Relaxed structures from a DFT study of interstitial B in a stack of monoclinic ZrO2(010) between TiN(001) electrodes with 5.5 more O per nm²

They can include metastable forms and reference structures, such as a clean host or a free molecule. Learned potentials proposed many of the starting structures, and made any amorphous part.

A periodic cell (BN60O124Ti60Zr56), relaxed in r2SCAN:
301
Lattice="10.6607 0 0 3.6445 10.1684 0 0.5174 -0.2549 30.6042" pbc="T T T"
Ti 5.769 7.673 0.02
N 11.189 2.223 0.13
N 11.897 6.371 0.134
Ti 9.815 6.632 0.071
N 6.057 9.813 0.129
N 8.877 0.398 0.206
N 4.782 1.264 0.169
N 7.152 3.002 0.172
N 2.997 3.849 0.198
N 9.507 4.665 0.248
N 5.351 5.587 0.201
N 7.783 7.212 0.244
N 3.617 8.114 0.205
N 10.163 8.914 0.235
Ti 11.258 2.111 2.144
N 0.294 0.049 2.243
Ti 8.911 0.465 2.208
N 6.814 0.881 2.216
Ti 4.726 1.293 2.194
N 2.665 1.725 2.207
N 9.194 2.55 2.207
Ti 7.13 2.972 2.217
N 5.048 3.425 2.174
Ti 2.973 3.783 2.227
N 11.588 4.251 2.161
Ti 9.514 4.624 2.249
N 7.432 5.1 2.222
N 3.3 5.988 2.178
Ti 11.914 6.378 2.24
N 9.836 6.778 2.208
N 5.693 7.681 2.214
Ti 3.624 8.164 2.218
N 12.213 8.502 2.194
N 8.079 9.351 2.189
Ti 5.994 9.841 2.205
Ti 5.349 5.558 2.267
Ti 7.761 7.222 2.279
Ti 10.15 8.955 2.27
N 8.871 0.458 4.348
N 4.728 1.301 4.321
Ti 2.66 1.72 4.342
N 11.259 2.145 4.33
Ti 9.197 2.558 4.346
N 7.126 2.984 4.328
Ti 5.043 3.399 4.334
N 2.977 3.842 4.322
Ti 11.587 4.235 4.291
N 9.512 4.66 4.343
Ti 7.438 5.072 4.331
N 5.361 5.537 4.321
Ti 3.283 5.971 4.292
N 11.891 6.368 4.322
Ti 9.83 6.768 4.324
N 7.751 7.214 4.333
N 3.61 8.09 4.339
N 10.138 8.915 4.325
N 5.988 9.784 4.344
Ti 0.277 0.053 4.41
Ti 6.808 0.886 4.379
Ti 5.669 7.68 4.354
Ti 12.208 8.506 4.355
Ti 8.059 9.369 4.356
Ti 4.7 1.341 6.438
Ti 7.149 2.999 6.434
Ti 2.939 3.858 6.425
N 11.571 4.254 6.449
Ti 9.526 4.625 6.441
Ti 5.329 5.505 6.374
Ti 11.895 6.322 6.42
Ti 7.741 7.132 6.391
Ti 10.167 8.886 6.377
N 8.059 9.333 6.417
N 0.26 0.038 6.54
Ti 8.876 0.504 6.468
N 6.791 0.876 6.518
N 2.656 1.734 6.503
Ti 11.262 2.183 6.5
N 9.196 2.559 6.504
N 5.045 3.407 6.465
N 7.431 5.079 6.458
N 3.28 5.961 6.454
N 9.816 6.766 6.463
N 5.661 7.647 6.511
Ti 3.567 8.046 6.451
N 12.194 8.499 6.489
Ti 5.951 9.835 6.458
N 3.013 3.905 8.441
N 5.374 5.509 8.414
N 11.857 6.394 8.426
Ti 8.194 9.255 8.382
N 4.689 1.313 8.501
N 11.286 2.132 8.512
N 7.121 2.974 8.518
N 9.477 4.647 8.496
N 7.738 7.141 8.455
N 3.547 8.046 8.521
N 10.105 8.873 8.469
Ti 10.812 0.077 8.639
N 8.807 0.502 8.618
Ti 6.787 0.913 8.617
Ti 5.054 3.438 8.578
Ti 9.809 6.696 8.632
Ti 5.626 7.485 8.551
Ti 12.125 8.447 8.642
N 6.003 9.828 8.552
Ti 7.388 5.095 8.752
Ti 3.238 6.028 8.95
Ti 2.687 1.799 8.967
Ti 9.227 2.687 9.048
Ti 11.78 4.225 9.187
B 6.323 9.527 10.046
O 7.781 9.111 10.229
O 5.603 8.36 10.395
O 2.265 2.94 10.532
O 4.987 3.402 10.528
O 12.693 5.417 10.487
O 9.962 6.406 10.521
O 10.577 0.408 10.609
O 10.515 3.507 10.553
O 7.397 4.94 10.602
O 4.377 6.166 10.597
O 11.953 8.565 10.578
O 2.609 0.588 10.793
O 6.483 0.683 10.773
O 8.385 2.409 10.874
Zr 8.659 0.291 11.496
Zr 3.543 4.529 11.603
Zr 9.121 4.653 11.638
Zr 0.968 1.803 11.756
Zr 6.416 2.662 11.803
Zr 8.319 9.974 11.902
Zr 10.926 7.41 12.031
Zr 5.279 7.31 12.127
O 4.701 1.57 12.673
O 9.952 1.181 12.861
O 9.27 6.284 12.9
O 3.781 6.195 12.978
O 6.986 8.827 13.015
O 9.634 8.826 12.985
O 7.746 3.773 13.09
O 5.118 3.869 13.117
O 12.212 8.883 13.087
O 7.395 1.185 13.204
O 2.414 3.746 13.151
O 10.371 3.709 13.163
O 4.319 8.681 13.229
O 1.963 1.223 13.407
O 6.514 6.316 13.364
O 11.84 6.309 13.368
Zr 8.144 7.407 14.149
Zr 3.62 2.44 14.214
Zr 8.998 2.405 14.173
Zr 13.464 7.472 14.204
Zr 11.656 4.59 14.592
Zr 6.319 4.661 14.629
Zr 5.495 9.721 14.623
Zr 10.882 9.76 14.633
O 3.608 0.634 15.248
O 8.859 0.677 15.37
O 2.633 5.762 15.42
O 8.001 5.758 15.373
O 9.397 8.382 15.591
O 2.218 3.243 15.743
O 4.875 3.292 15.677
O 7.542 3.261 15.718
O 10.223 3.251 15.701
O 6.715 8.344 15.713
O 4.03 8.354 15.733
O 12.036 8.358 15.73
O 6.216 0.688 16.02
O 10.667 5.741 16.021
O 0.91 0.647 16.075
O 5.345 5.767 16.053
Zr 3.632 4.685 16.799
Zr 8.98 4.65 16.783
Zr 8.151 9.731 16.754
Zr 13.474 9.738 16.81
Zr 6.265 2.379 17.222
Zr 11.601 2.368 17.241
Zr 10.763 7.428 17.21
Zr 5.428 7.468 17.23
O 4.523 1.291 17.888
O 9.876 1.293 17.942
O 9.031 6.377 17.917
O 3.716 6.378 17.963
O 2.368 3.754 18.281
O 5.039 3.751 18.345
O 7.7 3.751 18.274
O 10.364 3.762 18.344
O 6.864 8.84 18.256
O 9.53 8.84 18.299
O 12.193 8.832 18.272
O 4.193 8.85 18.36
O 1.865 1.286 18.701
O 7.182 1.286 18.683
O 6.355 6.367 18.69
O 11.685 6.361 18.678
Zr 3.596 2.352 19.385
Zr 8.917 2.361 19.393
Zr 8.076 7.439 19.38
Zr 13.41 7.445 19.405
Zr 6.3 4.645 19.839
Zr 11.628 4.641 19.839
Zr 5.452 9.728 19.848
Zr 10.777 9.725 19.826
O 3.546 0.621 20.521
O 8.855 0.63 20.527
O 2.693 5.711 20.538
O 8.037 5.706 20.521
O 2.189 3.242 20.947
O 4.854 3.236 20.881
O 10.176 3.243 20.878
O 4.008 8.32 20.893
O 6.669 8.321 20.945
O 9.339 8.323 20.861
O 11.997 8.326 20.941
O 7.518 3.25 20.969
O 0.838 0.631 21.282
O 6.198 0.614 21.3
O 5.361 5.7 21.311
O 10.677 5.704 21.302
Zr 3.624 4.615 22.006
Zr 8.95 4.619 22.02
Zr 8.098 9.697 22.004
Zr 13.43 9.714 22
Zr 6.234 2.352 22.44
Zr 11.554 2.369 22.433
Zr 10.712 7.432 22.427
Zr 5.39 7.423 22.453
O 4.519 1.246 23.137
O 8.971 6.35 23.145
O 9.834 1.254 23.185
O 3.658 6.331 23.152
O 2.338 3.747 23.495
O 7.689 3.733 23.546
O 10.342 3.745 23.541
O 4.127 8.798 23.527
O 6.805 8.789 23.49
O 9.469 8.805 23.529
O 12.132 8.817 23.474
O 5.014 3.723 23.558
O 1.845 1.253 23.814
O 7.184 1.285 23.889
O 6.293 6.319 23.942
O 11.652 6.332 23.883
Zr 3.544 2.327 24.578
Zr 8.915 2.345 24.649
Zr 8.001 7.378 24.612
Zr 13.332 7.379 24.587
Zr 5.331 9.742 25.022
Zr 10.707 9.731 24.983
Zr 6.294 4.578 25.112
Zr 11.619 4.637 25.09
O 3.353 0.632 25.724
O 7.941 5.734 25.846
O 8.662 0.708 25.886
O 2.635 5.692 25.875
O 3.857 8.309 26.047
O 4.84 3.137 26.084
O 2.194 3.173 26.142
O 10.224 3.296 26.063
O 9.228 8.31 26.084
O 11.901 8.387 26.096
O 6.506 8.36 26.208
O 5.899 0.567 26.339
O 11.255 0.675 26.314
O 7.532 3.246 26.309
O 10.588 5.849 26.418
O 5.206 5.598 26.476
Zr 7.916 9.692 27.187
Zr 13.32 9.662 27.244
Zr 3.605 4.412 27.295
Zr 9.083 4.68 27.297
Zr 5.118 7.33 27.521
Zr 6.215 2.144 27.567
Zr 11.549 2.253 27.643
Zr 10.586 7.633 27.593
O 4.42 1.14 28.384
O 4.2 8.913 28.472
O 10.002 3.287 28.582
O 2.027 3.787 28.633
O 12.239 8.377 28.647
O 2.065 0.806 28.683
O 7.399 0.949 28.702
O 10.187 0.96 28.702
O 5.236 3.516 28.707
O 3.867 5.992 28.664
O 9.105 8.767 28.671
O 7.738 4.778 28.773
O 10.081 6.156 28.81
O 6.545 7.543 28.824
Ti 0.722 -0.135 29.983
Ti 3.317 1.209 30.071
Ti 9.747 2.353 30.253
Ti 7.329 0.727 30.492
Ti 12.233 3.989 30.53
Ti 7.906 4.85 30.537
Ti 8.748 8.973 30.549
Ti 5.459 3.323 30.587
Ti 3.825 5.865 30.573
Ti 12.631 8.276 30.561

A periodic cell (BN60O124Ti60Zr56), relaxed in r2SCAN:
301
Lattice="10.6607 0 0 3.6445 10.1684 0 0.5174 -0.2549 30.6042" pbc="T T T"
Ti 5.802 7.674 0.018
N 11.231 2.216 0.129
N 11.93 6.37 0.137
Ti 9.848 6.63 0.069
N 6.089 9.814 0.132
N 8.909 0.391 0.204
N 4.812 1.266 0.17
N 7.188 3.001 0.167
N 3.03 3.845 0.2
N 9.543 4.664 0.249
N 5.384 5.587 0.203
N 7.813 7.214 0.246
N 3.654 8.108 0.206
N 10.195 8.912 0.233
Ti 11.297 2.107 2.147
N 0.333 0.046 2.244
Ti 8.951 0.461 2.206
N 6.851 0.879 2.208
Ti 4.762 1.296 2.194
N 2.703 1.722 2.217
N 9.233 2.548 2.202
Ti 7.168 2.97 2.218
N 5.087 3.422 2.175
Ti 3.011 3.778 2.232
N 11.626 4.248 2.163
N 7.47 5.099 2.223
N 3.336 5.987 2.179
Ti 11.95 6.378 2.241
N 9.873 6.777 2.21
N 5.731 7.679 2.216
Ti 3.661 8.162 2.219
N 12.25 8.501 2.193
N 8.116 9.349 2.192
Ti 6.032 9.842 2.209
Ti 9.551 4.622 2.252
Ti 5.387 5.552 2.267
Ti 7.799 7.22 2.28
Ti 10.189 8.953 2.271
N 8.912 0.457 4.345
N 4.772 1.297 4.326
N 11.301 2.142 4.332
Ti 9.238 2.556 4.343
N 7.168 2.982 4.329
Ti 5.086 3.394 4.335
N 3.019 3.84 4.321
Ti 11.627 4.233 4.293
N 9.553 4.659 4.346
Ti 7.479 5.073 4.333
N 5.403 5.534 4.321
Ti 3.325 5.97 4.294
N 11.932 6.367 4.322
Ti 9.87 6.768 4.328
N 7.793 7.213 4.335
N 3.651 8.087 4.339
N 10.179 8.915 4.328
N 6.032 9.779 4.348
Ti 0.321 0.048 4.415
Ti 6.85 0.885 4.361
Ti 2.702 1.716 4.355
Ti 5.712 7.676 4.356
Ti 12.248 8.506 4.352
Ti 8.103 9.368 4.358
Ti 4.767 1.325 6.447
Ti 7.197 2.987 6.433
Ti 2.985 3.86 6.417
Ti 9.568 4.621 6.439
Ti 5.38 5.505 6.374
Ti 11.936 6.324 6.418
Ti 7.791 7.143 6.394
Ti 10.212 8.898 6.378
N 8.111 9.326 6.439
N 0.305 0.032 6.54
Ti 8.909 0.502 6.463
N 6.839 0.875 6.5
N 2.704 1.725 6.529
Ti 11.295 2.18 6.498
N 9.24 2.557 6.497
N 5.094 3.402 6.466
N 11.615 4.251 6.455
N 7.478 5.078 6.461
N 3.325 5.959 6.456
N 9.861 6.765 6.465
N 5.706 7.639 6.506
Ti 3.61 8.044 6.451
N 12.239 8.498 6.49
Ti 6.012 9.81 6.46
N 3.064 3.902 8.418
N 5.421 5.506 8.413
N 11.899 6.4 8.418
Ti 8.26 9.226 8.434
N 4.746 1.314 8.498
N 11.316 2.128 8.514
N 7.176 2.973 8.526
N 9.532 4.638 8.515
N 7.791 7.155 8.473
Ti 5.68 7.485 8.544
N 3.595 8.045 8.533
N 10.161 8.869 8.475
N 6.07 9.762 8.53
Ti 10.846 0.064 8.616
N 8.862 0.504 8.604
Ti 5.104 3.436 8.58
Ti 9.863 6.692 8.629
Ti 6.846 0.929 8.702
Ti 12.169 8.443 8.669
Ti 7.429 5.094 8.752
Ti 2.741 1.813 8.862
Ti 3.284 6.01 8.93
Ti 9.287 2.692 9.06
Ti 11.815 4.228 9.16
B 6.377 9.49 10.002
O 7.878 9.214 10.312
O 12.735 5.391 10.433
O 5.7 8.317 10.417
O 2.359 2.913 10.495
O 5.011 3.374 10.538
O 10.006 6.404 10.521
O 10.603 0.411 10.61
O 6.705 0.811 10.647
O 10.63 3.533 10.588
O 7.404 4.959 10.59
O 4.407 6.114 10.595
O 11.953 8.589 10.593
O 2.576 0.576 10.71
O 8.502 2.513 10.921
Zr 8.706 0.308 11.512
Zr 3.522 4.487 11.584
Zr 9.143 4.666 11.603
Zr 1.021 1.803 11.679
Zr 6.461 2.65 11.787
Zr 4.132 -0.093 12.12
Zr 5.195 7.265 12.137
Zr 10.751 7.541 12.051
O 4.95 1.501 12.846
O 9.135 6.352 12.842
O 10.093 1.24 12.91
O 3.644 6.188 12.94
O 9.437 8.936 12.988
O 2.306 3.623 13.099
O 7.683 3.783 13.096
O 5.005 3.864 13.13
O 6.78 8.677 13.113
O 12.116 8.926 13.084
O 2.271 1.006 13.166
O 7.499 1.198 13.152
O 10.258 3.844 13.216
O 4.206 8.671 13.216
O 6.405 6.262 13.389
O 11.696 6.374 13.36
Zr 3.615 2.448 14.212
Zr 8.982 2.425 14.162
Zr 8.069 7.369 14.18
Zr 13.359 7.483 14.175
Zr 6.268 4.626 14.63
Zr 11.607 4.62 14.583
Zr 5.407 9.678 14.638
Zr 10.784 9.797 14.601
O 3.535 0.622 15.258
O 8.788 0.694 15.367
O 7.946 5.739 15.384
O 2.584 5.766 15.393
O 9.314 8.378 15.6
O 2.196 3.239 15.716
O 7.516 3.247 15.728
O 4.844 3.279 15.689
O 10.204 3.257 15.711
O 6.618 8.349 15.74
O 3.948 8.355 15.728
O 11.944 8.384 15.706
O 0.837 0.679 16.009
O 6.146 0.701 16.008
O 10.617 5.748 16.02
O 5.296 5.754 16.062
Zr 8.946 4.64 16.793
Zr 3.589 4.687 16.788
Zr 8.088 9.733 16.762
Zr 13.4 9.751 16.787
Zr 6.231 2.376 17.232
Zr 11.566 2.373 17.231
Zr 10.708 7.44 17.204
Zr 5.367 7.455 17.245
O 4.493 1.286 17.902
O 9.849 1.293 17.939
O 8.983 6.375 17.916
O 3.655 6.373 17.956
O 7.666 3.749 18.283
O 2.329 3.753 18.269
O 5 3.751 18.345
O 10.331 3.761 18.343
O 6.82 8.834 18.267
O 9.484 8.842 18.304
O 12.146 8.834 18.258
O 4.145 8.851 18.355
O 1.837 1.275 18.677
O 7.157 1.278 18.677
O 6.307 6.365 18.699
O 11.637 6.369 18.677
Zr 3.557 2.354 19.386
Zr 8.889 2.357 19.398
Zr 8.037 7.437 19.386
Zr 13.365 7.454 19.402
Zr 6.266 4.64 19.843
Zr 11.595 4.648 19.837
Zr 5.415 9.725 19.843
Zr 10.74 9.722 19.827
O 3.507 0.625 20.525
O 8.823 0.627 20.528
O 2.663 5.714 20.533
O 8.003 5.705 20.525
O 2.158 3.245 20.941
O 4.824 3.235 20.88
O 10.147 3.244 20.877
O 3.975 8.32 20.89
O 6.636 8.323 20.947
O 9.306 8.322 20.864
O 11.964 8.327 20.936
O 7.49 3.246 20.971
O 0.807 0.636 21.275
O 6.165 0.616 21.295
O 5.333 5.698 21.314
O 10.649 5.706 21.302
Zr 3.598 4.619 22.005
Zr 8.924 4.619 22.022
Zr 8.069 9.699 22.003
Zr 13.405 9.715 22
Zr 6.211 2.351 22.444
Zr 11.533 2.369 22.434
Zr 10.687 7.431 22.432
Zr 5.366 7.422 22.457
O 4.501 1.244 23.14
O 8.951 6.35 23.148
O 9.817 1.254 23.185
O 3.636 6.333 23.153
O 2.321 3.746 23.493
O 7.671 3.732 23.548
O 10.324 3.746 23.54
O 4.107 8.8 23.529
O 6.784 8.79 23.491
O 9.448 8.807 23.531
O 12.112 8.816 23.471
O 4.995 3.724 23.559
O 1.83 1.253 23.813
O 7.169 1.284 23.887
O 6.277 6.319 23.942
O 11.636 6.333 23.883
Zr 3.531 2.328 24.583
Zr 7.984 7.381 24.618
Zr 13.316 7.384 24.593
Zr 8.902 2.347 24.651
Zr 5.319 9.743 25.024
Zr 10.691 9.731 24.983
Zr 6.284 4.579 25.113
Zr 11.61 4.638 25.089
O 3.343 0.632 25.73
O 7.931 5.733 25.845
O 8.652 0.709 25.885
O 2.625 5.694 25.877
O 4.837 3.138 26.085
O 2.19 3.177 26.14
O 10.222 3.293 26.061
O 3.848 8.311 26.051
O 9.215 8.309 26.089
O 11.891 8.391 26.095
O 6.496 8.36 26.205
O 5.886 0.564 26.339
O 11.248 0.677 26.317
O 7.53 3.247 26.309
O 10.578 5.851 26.414
O 5.198 5.606 26.472
Zr 7.904 9.69 27.198
Zr 3.608 4.415 27.293
Zr 9.084 4.677 27.294
Zr 13.314 9.67 27.251
Zr 5.116 7.334 27.527
Zr 6.223 2.134 27.568
Zr 11.559 2.253 27.646
Zr 10.584 7.638 27.596
O 4.431 1.145 28.388
O 4.197 8.913 28.475
O 10.017 3.292 28.582
O 2.048 3.779 28.636
O 12.248 8.372 28.643
O 2.083 0.792 28.675
O 7.418 0.942 28.695
O 10.205 0.967 28.707
O 5.263 3.516 28.708
O 3.883 5.988 28.669
O 9.115 8.774 28.673
O 7.756 4.791 28.778
O 10.105 6.155 28.814
O 6.558 7.557 28.817
Ti 0.745 -0.134 29.984
Ti 3.333 1.212 30.071
Ti 9.775 2.361 30.259
Ti 7.362 0.728 30.492
Ti 12.267 3.984 30.54
Ti 7.937 4.85 30.541
Ti 5.49 3.317 30.584
Ti 3.859 5.862 30.58
Ti 12.659 8.272 30.558
Ti 8.779 8.979 30.559

A periodic cell (N60O124Ti60Zr56), relaxed in r2SCAN:
300
Lattice="10.6607 0 0 3.6445 10.1684 0 0.5174 -0.2549 30.6042" pbc="T T T"
Ti 5.811 7.751 0.013
N 11.204 2.306 0.122
N 11.93 6.441 0.139
Ti 9.844 6.699 0.075
N 6.103 9.883 0.111
N 8.91 0.468 0.203
N 4.811 1.355 0.153
N 7.181 3.082 0.168
N 3.023 3.955 0.198
N 5.384 5.668 0.187
N 7.82 7.287 0.229
N 3.647 8.189 0.192
N 10.2 8.991 0.235
N 9.537 4.735 0.254
Ti 11.293 2.204 2.121
N 0.331 0.136 2.226
Ti 8.947 0.549 2.207
N 6.85 0.971 2.203
Ti 4.764 1.395 2.192
N 2.696 1.823 2.2
N 9.231 2.639 2.214
Ti 7.168 3.068 2.223
N 5.083 3.52 2.171
Ti 3.003 3.885 2.218
N 11.622 4.338 2.177
N 7.466 5.192 2.224
N 3.337 6.071 2.191
Ti 11.944 6.461 2.248
N 9.872 6.867 2.209
N 5.731 7.769 2.192
Ti 3.661 8.24 2.213
N 12.248 8.586 2.195
N 8.12 9.437 2.177
Ti 6.026 9.931 2.194
Ti 9.548 4.71 2.251
Ti 5.391 5.636 2.258
Ti 7.8 7.311 2.272
Ti 10.188 9.043 2.268
N 4.767 1.404 4.303
Ti 2.688 1.83 4.332
N 11.299 2.243 4.332
N 7.171 3.087 4.332
Ti 5.08 3.515 4.324
N 3.015 3.94 4.343
Ti 11.619 4.347 4.309
Ti 7.484 5.188 4.341
N 5.404 5.642 4.338
Ti 3.324 6.057 4.309
N 11.927 6.469 4.343
Ti 9.865 6.883 4.31
N 7.788 7.326 4.343
Ti 5.705 7.769 4.319
N 3.65 8.182 4.347
N 10.175 9.018 4.335
Ti 8.096 9.47 4.329
N 6.029 9.884 4.311
Ti 0.313 0.152 4.37
N 8.916 0.553 4.352
Ti 6.857 0.987 4.35
Ti 9.249 2.655 4.351
N 9.551 4.771 4.359
Ti 12.251 8.594 4.359
Ti 4.768 1.44 6.394
N 2.706 1.829 6.434
Ti 7.213 3.095 6.435
N 5.108 3.526 6.446
Ti 5.387 5.664 6.434
N 9.845 6.91 6.449
Ti 7.793 7.301 6.411
Ti 10.177 9.005 6.405
Ti 5.977 9.892 6.423
N 0.295 0.128 6.498
Ti 8.919 0.589 6.461
N 6.853 0.979 6.484
N 9.252 2.664 6.505
Ti 2.996 3.964 6.515
N 11.615 4.366 6.497
Ti 9.565 4.781 6.488
N 7.479 5.213 6.464
N 3.326 6.056 6.495
Ti 11.909 6.458 6.453
N 5.707 7.759 6.475
Ti 3.645 8.13 6.463
N 12.239 8.607 6.496
N 8.085 9.467 6.48
Ti 11.307 2.284 6.561
N 4.812 1.484 8.374
N 5.436 5.614 8.431
N 10.132 9.048 8.443
N 5.928 9.884 8.418
N 11.355 2.139 8.481
N 7.202 3.08 8.515
N 3.133 3.888 8.468
N 9.485 4.778 8.491
N 11.873 6.567 8.462
N 7.783 7.356 8.469
Ti 8.065 9.51 8.546
N 8.885 0.596 8.62
Ti 5.13 3.5 8.596
N 3.638 8.138 8.574
Ti 12.217 8.545 8.649
Ti 0.311 0.171 8.748
Ti 6.834 0.96 8.695
Ti 7.449 5.209 8.732
Ti 5.724 7.801 8.819
Ti 2.813 1.753 9.037
Ti 9.245 2.674 9.043
Ti 3.365 6.034 8.961
Ti 9.678 7.138 9.047
Ti 11.445 4.69 9.135
O 3.821 0.302 10.175
O 2.131 5.21 10.408
O 5.119 3.414 10.549
O 10.572 3.486 10.493
O 7.504 5.191 10.546
O 10.373 5.992 10.533
O 6.182 8.145 10.549
O 10.723 0.503 10.636
O 6.682 0.697 10.624
O 4.349 6.167 10.606
O 12.032 8.552 10.56
O 2.489 2.435 10.717
O 9.164 8.148 10.676
O 8.435 2.463 10.915
Zr 8.76 0.243 11.483
Zr 3.57 4.424 11.595
Zr 9.08 4.548 11.614
Zr 8.084 9.527 11.739
Zr 6.337 2.381 11.897
Zr 11.533 2.119 11.986
Zr 10.773 7.451 12.012
Zr 5.329 7.208 12.137
O 4.793 1.134 12.723
O 9.991 1.068 12.944
O 9.188 6.186 12.858
O 3.785 6.007 12.986
O 2.306 3.562 13.065
O 5.013 3.578 13.139
O 7.661 3.633 13.092
O 10.359 3.568 13.13
O 6.874 8.616 13.113
O 12.154 8.793 13.054
O 7.446 1.038 13.172
O 4.246 8.539 13.179
O 9.541 8.714 13.184
O 2.019 1.01 13.281
O 11.761 6.229 13.337
O 6.466 6.135 13.389
Zr 3.608 2.196 14.121
Zr 13.401 7.343 14.13
Zr 8.929 2.283 14.204
Zr 8.111 7.258 14.213
Zr 6.25 4.501 14.629
Zr 11.627 4.553 14.604
Zr 5.421 9.581 14.6
Zr 10.795 9.629 14.636
O 3.5 0.514 15.3
O 8.775 0.59 15.396
O 7.942 5.603 15.392
O 2.582 5.656 15.395
O 2.171 3.135 15.69
O 4.814 3.139 15.665
O 7.488 3.127 15.725
O 10.173 3.176 15.68
O 3.965 8.242 15.697
O 6.642 8.215 15.729
O 9.321 8.237 15.693
O 11.975 8.25 15.706
O 0.827 0.556 16.016
O 6.13 0.575 16.003
O 5.293 5.628 16.046
O 10.617 5.652 16.023
Zr 3.587 4.544 16.762
Zr 8.939 4.541 16.805
Zr 8.078 9.618 16.772
Zr 13.42 9.632 16.78
Zr 6.209 2.257 17.221
Zr 11.564 2.26 17.206
Zr 5.365 7.342 17.221
Zr 10.709 7.345 17.217
O 4.493 1.176 17.917
O 9.847 1.188 17.933
O 3.656 6.262 17.938
O 8.995 6.267 17.937
O 4.995 3.648 18.333
O 2.325 3.65 18.256
O 7.659 3.65 18.278
O 10.334 3.656 18.331
O 4.148 8.743 18.338
O 6.81 8.736 18.266
O 9.48 8.742 18.331
O 12.144 8.737 18.258
O 1.836 1.181 18.665
O 7.159 1.181 18.669
O 6.315 6.265 18.68
O 11.646 6.267 18.678
Zr 3.553 2.266 19.378
Zr 8.889 2.264 19.382
Zr 8.035 7.351 19.386
Zr 13.373 7.351 19.384
Zr 6.262 4.551 19.83
Zr 11.592 4.553 19.826
Zr 5.41 9.636 19.831
Zr 10.739 9.636 19.827
O 3.495 0.545 20.525
O 8.819 0.55 20.528
O 2.662 5.626 20.527
O 7.993 5.625 20.526
O 2.158 3.162 20.936
O 4.82 3.16 20.874
O 10.143 3.168 20.869
O 3.972 8.245 20.879
O 6.635 8.242 20.938
O 9.301 8.245 20.875
O 11.967 8.244 20.931
O 7.489 3.167 20.965
O 6.163 0.545 21.291
O 0.806 0.561 21.268
O 5.331 5.625 21.302
O 10.651 5.629 21.295
Zr 3.598 4.551 21.997
Zr 8.924 4.551 22.01
Zr 8.067 9.636 21.995
Zr 13.406 9.646 21.988
Zr 6.208 2.286 22.433
Zr 11.529 2.3 22.423
Zr 5.363 7.354 22.442
Zr 10.686 7.362 22.419
O 4.503 1.183 23.14
O 3.635 6.272 23.145
O 8.953 6.286 23.139
O 9.818 1.192 23.182
O 2.32 3.691 23.488
O 7.67 3.679 23.544
O 10.328 3.685 23.534
O 4.11 8.74 23.522
O 6.781 8.738 23.477
O 9.449 8.745 23.532
O 12.11 8.764 23.463
O 4.998 3.664 23.553
O 1.841 1.199 23.801
O 7.172 1.232 23.879
O 6.281 6.266 23.927
O 11.644 6.282 23.876
Zr 3.533 2.278 24.576
Zr 8.903 2.302 24.638
Zr 7.988 7.338 24.597
Zr 13.324 7.344 24.58
Zr 5.322 9.702 25.01
Zr 10.692 9.686 24.971
Zr 6.281 4.538 25.104
Zr 11.609 4.596 25.076
O 3.346 0.588 25.732
O 7.932 5.695 25.825
O 8.647 0.677 25.879
O 2.63 5.663 25.87
O 3.858 8.281 26.046
O 2.192 3.15 26.137
O 4.826 3.116 26.08
O 10.21 3.266 26.055
O 9.213 8.26 26.089
O 11.907 8.357 26.083
O 6.504 8.314 26.173
O 5.892 0.517 26.339
O 11.256 0.661 26.299
O 7.52 3.219 26.313
O 10.586 5.818 26.411
O 5.214 5.585 26.478
Zr 7.904 9.625 27.193
Zr 13.328 9.658 27.229
Zr 3.609 4.413 27.281
Zr 9.077 4.672 27.275
Zr 5.131 7.329 27.522
Zr 6.196 2.107 27.555
Zr 11.546 2.255 27.627
Zr 10.602 7.628 27.588
O 4.416 1.108 28.37
O 4.219 8.936 28.455
O 10.016 3.32 28.586
O 2.034 3.812 28.622
O 12.252 8.406 28.646
O 2.057 0.85 28.68
O 7.419 0.993 28.709
O 10.188 0.978 28.68
O 5.247 3.509 28.705
O 3.885 6.008 28.662
O 9.16 8.791 28.668
O 7.752 4.86 28.761
O 10.126 6.173 28.819
O 6.579 7.659 28.793
Ti 0.732 -0.091 29.951
Ti 3.353 1.248 30.044
Ti 9.771 2.421 30.254
Ti 7.359 0.804 30.504
Ti 12.267 4.061 30.503
Ti 7.933 4.926 30.519
Ti 8.792 9.047 30.549
Ti 5.496 3.381 30.582
Ti 3.859 5.932 30.567
Ti 12.656 8.345 30.556
